Relaxed structures: P63/mmc Ti2GaC(0001) on P63/mmc Tb(0001)

4 cells of Ti2GaC(0001) on 3 of Tb(0001), with [2-1-10] along [1-100]; the film is strained by +2.8% and +2.8% in the plane and −1.2% along its normal. The learned potential PET-MAD placed the film on the substrate, for up to three pairs of terminations. DFT then relaxed up to 6 Å on each side of the interface, with the rest of the substrate held and the rest of the film rigid, and the same atoms of each slab alone.

The interface (8 C, 8 Ga, 15 Tb and 16 Ti atoms), relaxed in r2SCAN+rVV10:
47
Lattice="0 6.298 0 -5.4542 -3.149 0 0 0 38.4" pbc="T T F"
Tb -1.818 1.037 6.925
Tb -3.636 4.186 6.925
Tb 0 4.186 6.925
Tb -3.636 2.096 9.659
Tb 0 2.096 9.659
Tb -1.818 5.245 9.659
Tb -3.636 -2.099 12.518
Tb -1.818 1.05 12.518
Tb 0 4.199 12.518
Tb -1.863 -1.068 15.317
Tb -5.4 -0.974 15.316
Tb -3.716 2.201 15.287
Tb -1.798 1.199 18.008
Tb -0.014 4.487 18.311
Tb -3.537 4.16 18.482
Ga -2.399 -0.49 20.502
Ga -0.114 0.524 20.501
Ga -3.507 1.774 20.508
Ga -1.16 2.93 20.471
Ti -4.393 -0.22 22.566
Ti -1.666 1.346 22.659
Ti -4.363 2.931 22.727
Ti -1.635 4.492 22.67
C -5.288 -1.782 23.799
C -2.57 -0.221 23.791
C -5.281 1.354 23.763
C -2.555 2.937 23.815
Ti -3.469 -1.77 24.896
Ti -0.752 -0.214 24.907
Ti -3.47 1.343 24.904
Ti -0.73 2.932 24.899
Ga -4.375 -0.214 27.072
Ga -1.648 1.36 27.072
Ga -4.375 2.935 27.072
Ga -1.648 4.509 27.072
Ti -3.468 -1.789 29.212
Ti -0.741 -0.215 29.212
Ti -3.468 1.36 29.212
Ti -0.741 2.934 29.212
C -5.286 -1.789 30.347
C -2.558 -0.215 30.347
C -5.286 1.36 30.347
C -2.558 2.934 30.347
Ti -4.377 -0.214 31.422
Ti -1.649 1.36 31.422
Ti -4.377 2.935 31.422
Ti -1.649 4.509 31.422

The strained slab of P63/mmc Ti2GaC(0001) alone (8 C, 8 Ga and 16 Ti atoms), relaxed in r2SCAN+rVV10:
32
Lattice="0 6.298 0 -5.4542 -3.149 0 0 0 24" pbc="T T F"
Ga -3.418 1.502 6.462
Ga -3.043 -1.046 6.586
Ga -1.403 3.103 6.583
Ga -0.356 5.602 6.585
Ti -4.352 -0.036 8.667
Ti -1.612 1.466 8.667
Ti -4.283 3.088 8.666
Ti -1.598 4.654 8.792
C -5.235 -1.645 9.786
C -2.525 -0.065 9.854
C -5.222 1.518 9.854
C -2.502 3.061 9.854
Ti -3.432 -1.643 10.947
Ti -0.68 -0.058 10.947
Ti -3.416 1.504 10.947
Ti -0.683 3.064 10.947
Ga -4.325 -0.069 13.117
Ga -1.598 1.505 13.117
Ga -4.325 3.08 13.117
Ga -1.598 4.654 13.117
Ti -3.418 -1.644 15.257
Ti -0.691 -0.07 15.257
Ti -3.418 1.505 15.257
Ti -0.691 3.079 15.257
C -5.236 -1.644 16.392
C -2.509 -0.07 16.392
C -5.236 1.505 16.392
C -2.509 3.079 16.392
Ti -4.327 -0.069 17.467
Ti -1.6 1.505 17.467
Ti -4.327 3.08 17.467
Ti -1.6 4.654 17.467

The interface (8 C, 8 Ga, 15 Tb and 16 Ti atoms), relaxed in r2SCAN+rVV10:
47
Lattice="0 6.298 0 -5.4542 -3.149 0 0 0 38.4" pbc="T T F"
Tb -1.818 1.037 6.709
Tb -3.636 4.186 6.709
Tb 0 4.186 6.709
Tb -3.636 2.096 9.444
Tb 0 2.096 9.444
Tb -1.818 5.245 9.444
Tb -3.636 -2.099 12.302
Tb -1.818 1.05 12.302
Tb 0 4.199 12.302
Tb -1.834 -1.055 15.114
Tb -5.451 -1.023 15.111
Tb -3.633 2.105 15.104
Tb -3.663 -2.113 17.937
Tb -1.763 1.029 17.893
Tb -5.434 1.099 17.93
Ti -5.188 -0.091 20.812
Ti -2.477 1.523 20.824
Ti -5.187 3.07 20.782
Ti -2.427 4.652 20.807
C -4.268 -1.65 21.9
C -1.549 -0.067 21.905
C -4.28 1.497 21.91
C -1.546 3.078 21.923
Ti -3.365 -0.075 23.042
Ti -0.632 1.498 23.038
Ti -3.37 3.078 23.041
Ti -0.636 4.656 23.042
Ga -5.182 -0.072 25.202
Ga -2.455 1.503 25.202
Ga -5.182 3.077 25.202
Ga -2.455 4.652 25.202
Ti -3.367 -0.071 27.338
Ti -0.64 1.503 27.338
Ti -3.367 3.077 27.338
Ti -0.64 4.652 27.338
C -4.275 -1.646 28.463
C -1.548 -0.072 28.463
C -4.275 1.503 28.463
C -1.548 3.077 28.463
Ti -5.183 -0.072 29.595
Ti -2.456 1.503 29.595
Ti -5.183 3.077 29.595
Ti -2.456 4.652 29.595
Ga -3.357 -0.069 31.689
Ga -0.63 1.506 31.689
Ga -3.357 3.08 31.689
Ga -0.63 4.655 31.689

The strained slab of P63/mmc Ti2GaC(0001) alone (8 C, 8 Ga and 16 Ti atoms), relaxed in r2SCAN+rVV10:
32
Lattice="0 6.298 0 -5.4542 -3.149 0 0 0 24" pbc="T T F"
Ti -5.171 -0.072 6.56
Ti -2.444 1.503 6.56
Ti -5.171 3.077 6.56
Ti -2.444 4.652 6.56
C -4.261 -1.644 7.625
C -1.534 -0.069 7.625
C -4.261 1.505 7.625
C -1.534 3.08 7.625
Ti -3.352 -0.069 8.786
Ti -0.625 1.505 8.786
Ti -3.352 3.08 8.786
Ti -0.625 4.654 8.786
Ga -5.169 -0.07 10.932
Ga -2.442 1.505 10.932
Ga -5.169 3.079 10.932
Ga -2.442 4.654 10.932
Ti -3.354 -0.07 13.068
Ti -0.627 1.505 13.068
Ti -3.354 3.079 13.068
Ti -0.627 4.654 13.068
C -4.261 -1.645 14.192
C -1.534 -0.07 14.192
C -4.261 1.504 14.192
C -1.534 3.079 14.192
Ti -5.17 -0.07 15.325
Ti -2.443 1.505 15.325
Ti -5.17 3.079 15.325
Ti -2.443 4.654 15.325
Ga -3.344 -0.067 17.419
Ga -0.616 1.508 17.419
Ga -3.344 3.082 17.419
Ga -0.616 4.656 17.419
